Relaxed structures from a DFT study of Pt on S's site in free-standing monolayer 1T-PtS2

They can include metastable forms and reference structures, such as a clean host or a free molecule. Learned potentials proposed many of the starting structures, and made any amorphous part.

A slab (Pt26S49), relaxed in HSE06:
75
Lattice="17.6268 0 0 -8.8134 15.2653 0 0 0 18" pbc="T T F"
S 3.536 4.077 7.633
S 14.087 4.078 7.64
S 8.812 13.214 7.639
S 1.745 1.025 7.667
S 5.282 1.018 7.653
S 8.813 1.02 7.659
S 12.342 1.019 7.658
S 15.877 1.026 7.67
S -0.002 4.052 7.667
S 7.053 4.07 7.66
S 10.573 4.07 7.664
S -1.765 7.119 7.658
S 1.76 7.119 7.654
S 5.289 7.126 7.66
S 8.813 7.124 7.667
S 12.337 7.125 7.666
S -3.53 10.174 7.662
S -0.003 10.174 7.656
S 3.527 10.175 7.659
S 7.049 10.174 7.664
S 10.576 10.174 7.666
S -5.293 13.231 7.657
S -1.766 13.229 7.656
S 1.762 13.23 7.656
S 5.29 13.232 7.658
Pt 3.518 0.003 8.877
Pt 7.047 0 8.879
Pt 10.577 0 8.881
Pt 14.106 0.002 8.881
Pt 1.769 3.057 8.862
Pt 5.281 3.054 8.876
Pt 8.812 3.051 8.889
Pt 12.343 3.054 8.883
Pt 15.856 3.057 8.866
Pt -0.001 6.098 8.877
Pt 3.522 6.099 8.877
Pt 7.049 6.105 8.887
Pt 10.575 6.105 8.891
Pt 14.102 6.1 8.884
Pt -5.289 9.159 8.893
Pt -1.764 9.156 8.882
Pt 1.761 9.156 8.879
Pt 5.286 9.159 8.889
Pt 8.812 9.159 8.891
Pt -3.529 12.213 8.882
Pt -0.002 12.211 8.879
Pt 3.526 12.213 8.881
Pt 7.053 12.216 8.882
Pt 10.57 12.216 8.883
Pt 8.812 15.256 8.866
S 3.511 2.034 10.104
S 7.043 2.035 10.106
S 10.579 2.034 10.109
S 14.114 2.033 10.109
S -1.754 5.077 10.108
S 1.754 5.077 10.104
S 5.282 5.085 10.104
S 8.811 5.088 10.114
S 12.341 5.085 10.111
S -3.523 8.136 10.111
S -0.001 8.137 10.102
S 3.521 8.135 10.106
S 7.049 8.14 10.114
S 10.574 8.141 10.117
S -5.292 11.199 10.111
S -1.765 11.194 10.104
S 1.762 11.193 10.103
S 5.288 11.198 10.109
S 8.812 11.198 10.111
S -3.53 14.249 10.102
S -0.002 14.248 10.103
S 3.526 14.248 10.104
S -7.057 14.261 10.108
S 7.055 14.26 10.109
Pt 0.001 2.036 10.367

A slab (Pt26S49, charge -1, net moment 1 μB), relaxed in HSE06:
75
Lattice="17.6268 0 0 -8.8134 15.2653 0 0 0 18" pbc="T T F"
S 3.694 4.168 7.558
S 1.721 1.02 7.714
S 5.281 1.021 7.679
S 8.811 1.025 7.692
S 12.336 1.017 7.699
S 15.863 1.017 7.728
S -0.019 4.034 7.714
S 7.076 4.079 7.687
S 10.568 4.077 7.698
S 14.056 4.091 7.663
S -1.774 7.115 7.691
S 1.761 7.116 7.679
S 5.308 7.142 7.687
S 8.823 7.129 7.703
S 12.333 7.129 7.707
S -3.536 10.171 7.696
S -0.008 10.17 7.679
S 3.53 10.172 7.692
S 7.053 10.167 7.698
S 10.578 10.169 7.707
S -5.301 13.225 7.691
S -1.773 13.226 7.679
S 1.758 13.227 7.682
S 5.286 13.228 7.699
S 8.808 13.181 7.663
Pt 3.51 0.009 8.904
Pt 7.042 0 8.904
Pt 1.755 3.049 8.892
Pt 12.337 3.05 8.923
Pt 15.827 3.045 8.912
Pt 5.296 3.063 8.891
Pt 8.813 3.051 8.927
Pt 0 6.089 8.904
Pt 3.538 6.108 8.891
Pt 7.056 6.109 8.916
Pt 10.577 6.105 8.931
Pt 14.099 6.098 8.922
Pt -5.288 9.159 8.935
Pt -1.766 9.152 8.912
Pt 1.758 9.151 8.904
Pt 5.286 9.159 8.927
Pt 8.813 9.16 8.931
Pt -3.533 12.213 8.912
Pt -0.007 12.208 8.904
Pt 3.519 12.209 8.915
Pt 7.047 12.212 8.923
Pt 10.568 12.215 8.922
Pt 8.788 15.237 8.912
Pt 1.757 15.262 8.915
Pt 5.281 15.261 8.929
S 7.044 2.021 10.145
S 3.519 2.056 10.096
S -1.756 5.073 10.139
S 1.778 5.072 10.096
S 5.288 5.088 10.118
S 0.001 8.137 10.129
S 3.51 8.143 10.146
S -1.765 11.193 10.133
S 1.752 11.19 10.13
S -0.009 14.241 10.13
S 3.508 14.238 10.145
S -7.061 14.261 10.139
S -3.529 14.251 10.129
S 10.579 2.021 10.154
S 14.094 2.025 10.155
S 8.812 5.085 10.151
S 12.34 5.081 10.151
S -3.518 8.139 10.153
S 7.047 8.142 10.151
S 10.576 8.141 10.162
S -5.287 11.202 10.153
S 5.277 11.205 10.154
S 8.807 11.199 10.151
S 7.038 14.247 10.155
Pt -0.076 1.991 10.442

A slab (Pt26S49, charge -1, net moment 1 μB), relaxed in HSE06:
75
Lattice="17.6268 0 0 -8.8134 15.2653 0 0 0 18" pbc="T T F"
S 13.934 4.168 7.559
S 1.759 1.019 7.726
S 5.286 1.018 7.695
S 8.813 1.026 7.687
S 12.344 1.022 7.677
S 15.901 1.024 7.715
S 0.011 4.034 7.714
S 3.57 4.095 7.657
S 7.056 4.079 7.693
S 10.55 4.081 7.683
S -1.765 7.117 7.679
S 1.769 7.116 7.688
S 5.291 7.132 7.702
S 8.802 7.132 7.698
S 12.317 7.143 7.684
S -3.534 10.173 7.689
S 0.004 10.171 7.675
S 3.533 10.172 7.691
S 7.046 10.172 7.702
S 10.571 10.17 7.695
S -5.291 13.23 7.696
S -1.762 13.228 7.678
S 1.769 13.228 7.674
S 5.298 13.228 7.688
S 8.815 13.187 7.663
Pt 10.581 0.001 8.9
Pt 14.112 0.01 8.903
Pt -1.762 3.05 8.894
Pt 1.796 3.047 8.909
Pt 5.287 3.051 8.918
Pt 8.811 3.053 8.922
Pt 12.327 3.065 8.889
Pt -0.004 6.09 8.903
Pt 3.524 6.1 8.918
Pt 7.047 6.107 8.926
Pt 10.568 6.111 8.912
Pt 14.085 6.11 8.89
Pt -5.289 9.161 8.924
Pt -1.762 9.153 8.902
Pt 1.762 9.154 8.908
Pt 5.285 9.161 8.931
Pt 8.811 9.162 8.927
Pt -7.051 12.215 8.921
Pt -3.523 12.21 8.911
Pt 0.003 12.21 8.899
Pt 3.529 12.215 8.908
Pt 7.055 12.217 8.919
Pt -8.793 15.241 8.911
Pt -5.284 15.263 8.926
Pt -1.76 15.263 8.91
S 7.045 2.022 10.149
S 10.578 2.022 10.142
S 14.101 2.057 10.096
S -1.782 5.076 10.096
S 1.755 5.074 10.135
S 5.285 5.083 10.145
S 8.812 5.086 10.146
S 12.334 5.09 10.116
S -3.514 8.146 10.143
S -0.003 8.14 10.126
S 3.516 8.142 10.148
S 10.576 8.144 10.147
S -1.755 11.192 10.127
S 1.761 11.195 10.128
S 5.283 11.204 10.148
S 8.816 11.201 10.148
S -3.511 14.24 10.141
S 0.006 14.242 10.125
S 3.524 14.251 10.125
S 7.057 14.263 10.138
S 3.53 2.027 10.151
S 7.048 8.144 10.157
S -5.281 11.206 10.151
S -7.041 14.249 10.154
Pt 0.073 1.995 10.441

A slab (Pt26S49, charge -2), relaxed in HSE06:
75
Lattice="17.6268 0 0 -8.8134 15.2653 0 0 0 18" pbc="T T F"
S 3.937 4.309 7.434
S 5.283 1.027 7.702
S 8.815 1.034 7.733
S 12.338 1.018 7.742
S 7.102 4.091 7.712
S 10.56 4.086 7.737
S 14.041 4.106 7.684
S -1.774 7.116 7.721
S 1.768 7.115 7.702
S 8.839 7.139 7.742
S 12.333 7.135 7.747
S 5.331 7.158 7.712
S -3.536 10.171 7.729
S -0.007 10.171 7.705
S 3.54 10.17 7.733
S 7.055 10.155 7.737
S 10.583 10.167 7.747
S -5.301 13.225 7.721
S -1.772 13.227 7.705
S 1.759 13.228 7.715
S 5.287 13.229 7.742
S 8.813 13.159 7.684
S 1.706 1.035 7.761
S 15.848 1.009 7.765
S -0.014 4.013 7.762
Pt 3.506 0.024 8.927
Pt 7.04 0.004 8.932
Pt 15.805 3.039 8.943
Pt 5.317 3.082 8.89
Pt 0.01 6.078 8.927
Pt 3.565 6.117 8.89
Pt 7.068 6.116 8.946
Pt 1.761 9.148 8.932
Pt -1.761 9.152 8.943
Pt -3.531 12.218 8.943
Pt -0.006 12.209 8.933
Pt 8.771 15.221 8.943
Pt 1.676 3.003 8.996
Pt 12.344 3.049 8.964
Pt 8.814 3.054 8.974
Pt -3.523 6.101 8.957
Pt 10.584 6.107 8.975
Pt -5.283 9.162 8.977
Pt 5.289 9.159 8.974
Pt 8.818 9.166 8.975
Pt -7.055 12.217 8.957
Pt 3.52 12.208 8.954
Pt 7.05 12.219 8.964
Pt 1.757 15.263 8.954
Pt 5.275 15.258 8.977
S 3.512 2.088 10.084
S 1.801 5.05 10.084
S 5.298 5.094 10.127
S 7.037 2.012 10.188
S 10.596 2.012 10.206
S 14.098 2.013 10.209
S -1.753 5.066 10.16
S 8.816 5.087 10.192
S 12.348 5.08 10.19
S -3.509 8.143 10.192
S 0.005 8.134 10.154
S 3.498 8.141 10.188
S 7.051 8.144 10.192
S 10.584 8.146 10.208
S -5.279 11.209 10.192
S -1.761 11.195 10.164
S 1.749 11.188 10.163
S 5.278 11.224 10.206
S 8.811 11.207 10.19
S -0.013 14.24 10.163
S 3.501 14.233 10.19
S -7.065 14.267 10.16
S -3.529 14.256 10.154
S 7.029 14.255 10.209
Pt -0.275 1.875 10.566

A slab (Pt26S49, charge -2, net moment 2 μB), relaxed in HSE06:
75
Lattice="17.6268 0 0 -8.8134 15.2653 0 0 0 18" pbc="T T F"
S 1.63 1.094 7.633
S 13.919 4.176 7.57
S 5.314 0.992 7.746
S 8.82 1.029 7.714
S 12.345 1.033 7.685
S 15.887 1.03 7.706
S 0.001 4.045 7.705
S 3.57 4.083 7.669
S 7.067 4.073 7.719
S 10.546 4.082 7.712
S -1.773 7.111 7.685
S 1.769 7.114 7.696
S 5.301 7.124 7.71
S 8.808 7.127 7.722
S 12.314 7.145 7.712
S -3.532 10.165 7.715
S 0.008 10.168 7.7
S 3.539 10.169 7.698
S 7.057 10.166 7.71
S 10.583 10.162 7.719
S -5.253 13.221 7.747
S -1.749 13.222 7.73
S 1.775 13.227 7.7
S 5.299 13.23 7.696
S 8.825 13.185 7.67
Pt 14.11 0.011 8.912
Pt 5.285 3.041 8.938
Pt -1.761 3.052 8.894
Pt 1.784 3.052 8.896
Pt 12.327 3.066 8.909
Pt -0.005 6.094 8.912
Pt 3.527 6.094 8.923
Pt 7.049 6.102 8.947
Pt 10.569 6.11 8.943
Pt 14.085 6.11 8.909
Pt -1.752 9.145 8.926
Pt 1.771 9.149 8.922
Pt 5.293 9.157 8.938
Pt 8.816 9.163 8.947
Pt -7.041 12.221 8.939
Pt 0.017 12.202 8.935
Pt 3.539 12.21 8.922
Pt 7.062 12.217 8.924
Pt -8.802 15.248 8.896
Pt -5.28 15.261 8.941
Pt 1.78 15.263 8.925
Pt 8.813 3.048 8.956
Pt -5.284 9.162 8.956
Pt -3.502 12.202 8.962
Pt -1.742 15.25 8.961
S 3.501 2.03 10.138
S 14.108 2.054 10.104
S -1.776 5.073 10.104
S 1.758 5.08 10.146
S 12.337 5.089 10.145
S -7.058 14.272 10.138
S 7.055 14.256 10.146
S 7.043 2.02 10.181
S 10.587 2.016 10.169
S 5.28 5.084 10.159
S 8.81 5.087 10.177
S -3.503 8.142 10.169
S 0.013 8.141 10.152
S 3.525 8.135 10.156
S 7.048 8.143 10.173
S 10.575 8.146 10.178
S -5.278 11.21 10.181
S -1.729 11.174 10.169
S 1.782 11.183 10.152
S 5.293 11.197 10.156
S 8.814 11.204 10.16
S 0.034 14.229 10.169
S 3.532 14.237 10.152
S -3.363 14.154 10.275
Pt 0.078 1.991 10.43

A slab (Pt26S49, charge +2), relaxed in r2SCAN+rVV10:
75
Lattice="17.6178 0 0 -8.8089 15.2574 0 0 0 18" pbc="T T F"
S 1.767 1.014 7.649
S 15.851 1.014 7.647
S 0 4.075 7.648
S 5.294 1.023 7.661
S 8.809 1.026 7.7
S 12.324 1.022 7.661
S 3.558 4.089 7.67
S 7.058 4.07 7.702
S 10.56 4.069 7.701
S 14.06 4.088 7.669
S -1.771 7.124 7.66
S 1.771 7.125 7.661
S 5.292 7.129 7.702
S 8.808 7.12 7.72
S 12.326 7.128 7.7
S -3.531 10.167 7.699
S 0.001 10.166 7.694
S 3.531 10.167 7.7
S 7.042 10.162 7.702
S 10.574 10.162 7.701
S -5.286 13.213 7.66
S -1.766 13.226 7.695
S 1.767 13.226 7.695
S 5.286 13.213 7.662
S 8.808 13.183 7.67
Pt 0 0 8.815
Pt -1.761 3.051 8.815
Pt 1.762 3.051 8.815
Pt 7.044 0.005 8.926
Pt 10.575 0.005 8.926
Pt 5.289 3.053 8.926
Pt 12.33 3.053 8.925
Pt 0 6.108 8.885
Pt 3.527 6.105 8.926
Pt 14.091 6.104 8.924
Pt -1.765 9.149 8.924
Pt 1.765 9.149 8.926
Pt -3.53 12.206 8.924
Pt 0 12.206 8.919
Pt 3.53 12.207 8.927
Pt 7.047 12.202 8.926
Pt 10.57 12.202 8.925
Pt -5.281 15.255 8.886
Pt 5.282 15.255 8.886
Pt 8.809 3.052 8.957
Pt 7.045 6.102 8.956
Pt 10.573 6.102 8.955
Pt -5.286 9.154 8.955
Pt 5.286 9.154 8.958
Pt 8.809 9.157 8.956
S 3.48 2.033 10.131
S 14.138 2.033 10.131
S -1.739 5.049 10.131
S 1.738 5.048 10.131
S -7.067 14.279 10.131
S 7.068 14.279 10.132
S 7.035 2.033 10.188
S 10.583 2.033 10.187
S 5.275 5.08 10.189
S 8.809 5.085 10.196
S 12.342 5.08 10.187
S -3.517 8.127 10.185
S 0 8.122 10.166
S 3.516 8.127 10.188
S 7.046 8.138 10.196
S 10.572 8.138 10.195
S -5.291 11.2 10.186
S -1.764 11.187 10.172
S 1.764 11.188 10.172
S 5.291 11.2 10.189
S 8.809 11.2 10.188
S -3.537 14.247 10.166
S 0 14.242 10.172
S 3.537 14.248 10.167
Pt 0 2.034 10.353

A slab (Pt26S49, charge +2), relaxed in rev-vdW-DF2:
75
Lattice="17.756 0 0 -8.878 15.3771 0 0 0 18" pbc="T T F"
S 16.558 1.468 7.454
S -0.098 3.376 7.455
S 1.936 0.932 7.775
S 3.593 4.085 7.777
S 8.911 13.297 7.779
S 5.367 0.985 7.925
S 12.441 1.062 7.926
S 7.121 4.084 7.905
S 10.641 4.101 7.944
S 14.129 4.143 7.892
S -1.802 7.147 7.923
S 1.715 7.123 7.871
S 5.31 7.184 7.88
S 8.875 7.178 7.903
S 12.422 7.187 7.944
S 10.677 10.244 7.906
S -0.014 10.258 7.919
S 3.526 10.266 7.912
S 7.086 10.263 7.881
S -5.272 13.313 7.925
S 1.764 13.336 7.921
S 5.342 13.406 7.874
S 8.899 1.011 7.965
S -3.529 10.241 7.965
S -1.755 13.315 7.968
Pt 0.076 0.041 8.924
Pt 1.777 2.988 8.923
Pt 5.322 3.07 9.114
Pt 15.925 3.106 9.092
Pt 3.526 6.108 9.083
Pt 7.087 6.153 9.131
Pt 1.763 9.202 9.142
Pt 5.316 9.232 9.133
Pt 8.868 9.238 9.132
Pt -7.1 12.309 9.115
Pt 3.566 12.325 9.144
Pt 7.126 12.344 9.086
Pt 10.671 -0.001 9.196
Pt 14.208 0.05 9.171
Pt 8.872 3.076 9.189
Pt 12.414 3.098 9.192
Pt -0.041 6.123 9.167
Pt 10.633 6.163 9.175
Pt 14.178 6.152 9.19
Pt -5.33 9.232 9.189
Pt -1.766 9.212 9.194
Pt -3.537 12.292 9.203
Pt 0.016 12.293 9.195
Pt -5.29 15.356 9.16
Pt -1.76 15.37 9.203
S 3.485 2.097 10.333
S 1.722 4.988 10.262
S 5.293 5.12 10.344
S 0.013 8.136 10.349
S 8.866 11.308 10.346
S -7.175 14.386 10.334
S 7.194 14.467 10.266
S 7.077 2.064 10.42
S 10.656 2.056 10.449
S 14.244 2.088 10.41
S -1.787 5.073 10.407
S 8.848 5.142 10.407
S 12.402 5.142 10.442
S 3.543 8.15 10.36
S -3.555 8.196 10.448
S 7.087 8.209 10.367
S 10.625 8.219 10.407
S -5.352 11.292 10.421
S -1.757 11.256 10.449
S 1.819 11.25 10.394
S 5.366 11.308 10.362
S 0.026 14.346 10.45
S 3.614 14.373 10.352
Pt 0.022 2.038 10.546
S -3.542 14.347 10.456

A slab (Pt26S49, charge +1, net moment 1 μB), relaxed in rev-vdW-DF2:
75
Lattice="17.756 0 0 -8.878 15.3771 0 0 0 18" pbc="T T F"
S 1.774 1.026 7.639
S 5.332 1.027 7.647
S 12.424 1.027 7.648
S 15.981 1.026 7.64
S 0 4.1 7.64
S 3.573 4.113 7.641
S 14.183 4.113 7.641
S -1.78 7.179 7.648
S 1.78 7.179 7.648
S -5.326 13.322 7.647
S 5.326 13.322 7.648
S 8.878 13.302 7.64
S 8.878 1.029 7.674
S 7.111 4.101 7.669
S 10.646 4.101 7.67
S 5.331 7.183 7.67
S 8.878 7.176 7.678
S 12.425 7.183 7.67
S -3.554 10.249 7.673
S 0 10.249 7.672
S 3.555 10.249 7.674
S 7.098 10.244 7.669
S 10.657 10.244 7.669
S -1.778 13.328 7.672
S 1.778 13.328 7.672
Pt -1.778 3.076 8.828
Pt 1.778 3.076 8.828
Pt -8.878 15.375 8.828
Pt 3.552 -0.001 8.878
Pt 7.1 0.003 8.909
Pt 10.657 0.003 8.909
Pt 14.204 -0.001 8.879
Pt 5.324 3.077 8.899
Pt 8.878 3.075 8.924
Pt 12.432 3.077 8.9
Pt -3.551 6.148 8.9
Pt 3.551 6.148 8.9
Pt 0 6.152 8.879
Pt 7.101 6.15 8.92
Pt 10.654 6.15 8.92
Pt -5.327 9.226 8.924
Pt -1.777 9.222 8.909
Pt 1.777 9.222 8.909
Pt 5.327 9.226 8.924
Pt 8.878 9.227 8.919
Pt -7.105 12.303 8.899
Pt -3.555 12.303 8.908
Pt 0 12.302 8.908
Pt 3.556 12.303 8.909
Pt 7.105 12.303 8.899
S 3.52 2.049 10.125
S 14.236 2.049 10.126
S -1.759 5.099 10.126
S 1.759 5.099 10.126
S 0 8.189 10.149
S -7.116 14.38 10.125
S -3.561 14.358 10.149
S 3.561 14.358 10.149
S 7.117 14.38 10.126
S 7.092 2.052 10.159
S 10.664 2.052 10.159
S 5.319 5.121 10.155
S 8.878 5.127 10.164
S 12.437 5.121 10.155
S -3.548 8.191 10.159
S 3.548 8.191 10.159
S 7.103 8.201 10.164
S 10.653 8.201 10.164
S -5.334 11.285 10.158
S -1.778 11.275 10.156
S 1.778 11.275 10.156
S 5.334 11.285 10.159
S 8.878 11.285 10.154
S 0 14.355 10.156
Pt 0 2.05 10.361

A slab (Pt26S49), relaxed in rev-vdW-DF2:
75
Lattice="17.756 0 0 -8.878 15.3771 0 0 0 18" pbc="T T F"
S 1.762 1.033 7.648
S 5.323 1.026 7.641
S 8.878 1.027 7.645
S 12.434 1.026 7.641
S 15.994 1.033 7.648
S 0.001 4.085 7.65
S 3.562 4.107 7.624
S 7.106 4.1 7.646
S 10.65 4.1 7.645
S 14.195 4.107 7.623
S -1.774 7.172 7.641
S 1.774 7.172 7.641
S 5.328 7.179 7.646
S 8.878 7.176 7.648
S 12.428 7.179 7.646
S 7.1 10.248 7.645
S 10.656 10.249 7.646
S -3.553 10.251 7.645
S 0 10.25 7.643
S 3.553 10.25 7.645
S -5.33 13.33 7.642
S -1.777 13.328 7.643
S 1.777 13.327 7.642
S 5.329 13.33 7.64
S 8.878 13.314 7.622
Pt 3.545 0.003 8.884
Pt 7.1 0.001 8.887
Pt 10.656 0.001 8.886
Pt 14.211 0.003 8.883
Pt 1.783 3.08 8.867
Pt 5.319 3.077 8.885
Pt 8.878 3.074 8.894
Pt 12.437 3.077 8.884
Pt 15.973 3.079 8.867
Pt -3.549 6.144 8.885
Pt 0 6.145 8.884
Pt 3.549 6.144 8.885
Pt 7.102 6.15 8.892
Pt 10.655 6.15 8.891
Pt -5.326 9.227 8.894
Pt -1.776 9.224 8.887
Pt 1.776 9.224 8.887
Pt 5.326 9.227 8.894
Pt 8.878 9.227 8.892
Pt -7.107 12.307 8.885
Pt -3.554 12.303 8.887
Pt 0 12.302 8.886
Pt 3.553 12.303 8.886
Pt 7.107 12.307 8.883
Pt 8.878 15.369 8.865
S 3.535 2.049 10.133
S 14.221 2.049 10.132
S 7.097 2.051 10.133
S 10.659 2.05 10.133
S -1.766 5.113 10.132
S 1.766 5.113 10.133
S 5.323 5.123 10.132
S 8.878 5.126 10.137
S 12.433 5.123 10.132
S -3.549 8.196 10.134
S 0 8.198 10.13
S 3.549 8.197 10.134
S 7.103 8.201 10.137
S 10.653 8.201 10.138
S -5.33 11.281 10.134
S -1.777 11.276 10.131
S 1.777 11.276 10.13
S 5.33 11.281 10.133
S 8.878 11.281 10.132
S -7.109 14.366 10.132
S -3.555 14.354 10.13
S 0 14.353 10.13
S 3.555 14.354 10.129
S 7.109 14.366 10.131
Pt 0 2.049 10.378

A slab (Pt26S49, charge -1, net moment 1 μB), relaxed in rev-vdW-DF2:
75
Lattice="17.756 0 0 -8.878 15.3771 0 0 0 18" pbc="T T F"
S 5.322 1.029 7.644
S 12.437 1.015 7.638
S 3.61 4.134 7.607
S 10.646 4.099 7.635
S 14.181 4.113 7.614
S -1.777 7.172 7.638
S 1.776 7.17 7.645
S 12.428 7.183 7.646
S -3.554 10.25 7.641
S 7.098 10.246 7.635
S 10.659 10.247 7.646
S 0.007 10.252 7.631
S -5.331 13.328 7.638
S -1.772 13.332 7.631
S 1.781 13.33 7.64
S 5.321 13.339 7.638
S 8.877 13.3 7.614
S 1.753 1.034 7.652
S 8.878 1.033 7.652
S 15.987 1.029 7.653
S -0.003 4.077 7.653
S 7.107 4.104 7.657
S 5.332 7.178 7.657
S 8.876 7.175 7.657
S 3.557 10.247 7.652
Pt 3.542 0.004 8.883
Pt 7.098 -0.001 8.886
Pt 10.657 0.002 8.888
Pt 14.207 0.001 8.891
Pt 1.771 3.073 8.877
Pt 5.322 3.076 8.892
Pt 8.878 3.079 8.9
Pt 12.438 3.076 8.885
Pt 15.959 3.075 8.865
Pt -0.001 6.141 8.883
Pt 3.549 6.147 8.892
Pt 10.655 6.144 8.893
Pt 14.207 6.144 8.882
Pt 7.104 6.152 8.903
Pt -5.323 9.229 8.894
Pt -1.773 9.223 8.882
Pt 1.773 9.223 8.887
Pt 5.33 9.224 8.9
Pt 8.872 9.231 8.893
Pt -3.553 12.305 8.882
Pt -0.002 12.301 8.88
Pt 3.555 12.303 8.888
Pt 7.107 12.309 8.885
Pt 10.649 12.307 8.881
Pt 8.867 15.359 8.864
S 7.091 2.038 10.147
S 10.67 2.048 10.138
S 14.221 2.042 10.142
S 3.534 2.052 10.125
S -1.772 5.109 10.126
S 1.768 5.11 10.125
S 5.32 5.122 10.139
S 8.882 5.123 10.146
S 12.434 5.129 10.132
S -3.55 8.195 10.135
S 0.001 8.197 10.13
S 3.535 8.197 10.147
S 7.102 8.205 10.146
S 10.656 8.203 10.136
S -5.331 11.281 10.135
S -1.777 11.276 10.123
S 1.772 11.278 10.129
S 5.333 11.292 10.138
S 8.883 11.28 10.132
S -0.001 14.348 10.129
S -7.115 14.364 10.126
S -3.554 14.355 10.129
S 3.551 14.352 10.135
S 7.103 14.37 10.141
Pt -0.045 2.024 10.393

A slab (Pt26S49, charge -2), relaxed in r2SCAN+rVV10:
75
Lattice="17.6178 0 0 -8.8089 15.2574 0 0 0 18" pbc="T T F"
S 3.779 4.217 7.538
S 14.041 4.098 7.645
S 8.808 13.162 7.646
S 1.732 1.035 7.697
S 5.283 1.028 7.699
S 8.804 1.03 7.717
S 12.336 1.009 7.699
S 15.841 1.008 7.691
S 0 4.034 7.697
S 7.056 4.086 7.7
S 10.538 4.077 7.693
S -1.765 7.116 7.686
S 1.77 7.113 7.699
S 5.304 7.119 7.701
S 8.812 7.122 7.716
S 12.321 7.126 7.706
S 7.038 10.138 7.694
S -3.529 10.169 7.696
S -0.001 10.169 7.691
S 3.532 10.161 7.718
S 10.57 10.159 7.707
S -5.29 13.222 7.686
S -1.765 13.223 7.691
S 1.761 13.223 7.698
S 5.28 13.23 7.7
Pt 3.505 0.015 8.924
Pt 7.039 0.001 8.944
Pt 10.571 0.004 8.949
Pt 15.805 3.045 8.89
Pt 5.298 3.066 8.934
Pt 12.347 3.051 8.941
Pt 0.004 6.08 8.924
Pt 3.542 6.107 8.934
Pt 14.094 6.098 8.933
Pt -1.763 9.148 8.937
Pt 1.759 9.147 8.944
Pt -3.53 12.208 8.937
Pt -0.002 12.205 8.94
Pt 3.527 12.204 8.949
Pt 7.055 12.219 8.942
Pt 10.566 12.208 8.933
Pt 8.778 15.216 8.89
Pt 5.281 15.255 8.95
Pt 1.695 3.013 8.959
Pt 8.797 3.05 8.969
Pt 7.051 6.105 8.958
Pt 10.574 6.094 8.959
Pt 5.278 9.145 8.97
Pt -5.285 9.154 8.956
Pt 8.802 9.161 8.959
S 3.486 2.061 10.137
S 1.766 5.039 10.138
S 7.029 2.012 10.219
S 10.61 2.022 10.212
S 14.127 2.009 10.209
S -1.758 5.053 10.157
S 5.289 5.088 10.187
S 8.811 5.081 10.205
S 12.346 5.082 10.19
S -3.515 8.134 10.194
S -0.005 8.126 10.179
S 3.495 8.133 10.22
S 7.044 8.141 10.206
S 10.574 8.139 10.205
S -5.284 11.197 10.194
S -1.765 11.187 10.184
S 1.755 11.187 10.189
S 5.294 11.229 10.212
S 8.812 11.202 10.191
S -3.536 14.241 10.179
S -0.005 14.236 10.189
S 3.519 14.237 10.199
S -7.073 14.26 10.157
S 7.042 14.283 10.209
Pt -0.197 1.92 10.462

A slab (Pt26S49, charge -2), relaxed in rev-vdW-DF2:
75
Lattice="17.756 0 0 -8.878 15.3771 0 0 0 18" pbc="T T F"
S 5.323 1.016 7.629
S 12.432 1.015 7.631
S 16.009 1.041 7.639
S 3.58 4.118 7.61
S 10.654 4.094 7.639
S 14.18 4.119 7.617
S 1.765 7.178 7.63
S 12.44 7.199 7.635
S 10.679 10.25 7.635
S 0.003 10.257 7.618
S 7.097 10.254 7.64
S -1.769 13.327 7.617
S 1.793 13.337 7.641
S 5.32 13.334 7.631
S 8.882 13.296 7.617
S 1.759 1.038 7.655
S 8.891 1.039 7.651
S 0.003 4.079 7.656
S 7.121 4.11 7.658
S -1.776 7.174 7.653
S 5.344 7.187 7.658
S 8.873 7.174 7.661
S -3.554 10.25 7.66
S 3.57 10.256 7.651
S -5.329 13.327 7.653
Pt 3.546 0.007 8.89
Pt 10.662 0.005 8.89
Pt 14.205 0 8.882
Pt 1.793 3.085 8.88
Pt 5.306 3.062 8.885
Pt 8.886 3.084 8.9
Pt 12.428 3.073 8.885
Pt 15.97 3.073 8.864
Pt 0.003 6.143 8.891
Pt 3.529 6.139 8.886
Pt 10.652 6.146 8.895
Pt 14.198 6.145 8.885
Pt 7.105 6.152 8.903
Pt -5.328 9.226 8.903
Pt -1.768 9.227 8.892
Pt 1.762 9.221 8.881
Pt 5.338 9.229 8.901
Pt 8.873 9.228 8.895
Pt -3.547 12.308 8.892
Pt -0.01 12.296 8.877
Pt 3.56 12.306 8.891
Pt 7.1 12.302 8.886
Pt 10.645 12.298 8.885
Pt -1.787 15.368 8.881
Pt 8.871 15.369 8.863
S 3.529 2.045 10.147
S 7.08 2.037 10.13
S 10.664 2.043 10.148
S 14.217 2.048 10.124
S -1.781 5.104 10.129
S 1.76 5.109 10.147
S 5.31 5.116 10.127
S 12.431 5.131 10.135
S 0.003 8.195 10.139
S 3.528 8.188 10.131
S 10.655 8.202 10.141
S -1.773 11.278 10.135
S 1.763 11.27 10.122
S 5.326 11.289 10.149
S 8.883 11.275 10.135
S -0.012 14.345 10.122
S -7.124 14.359 10.129
S -3.555 14.357 10.139
S 3.549 14.351 10.143
S 7.107 14.365 10.124
S 8.864 5.118 10.16
S -3.57 8.183 10.152
S 7.089 8.193 10.161
S -5.352 11.269 10.152
Pt -0.003 2.048 10.39
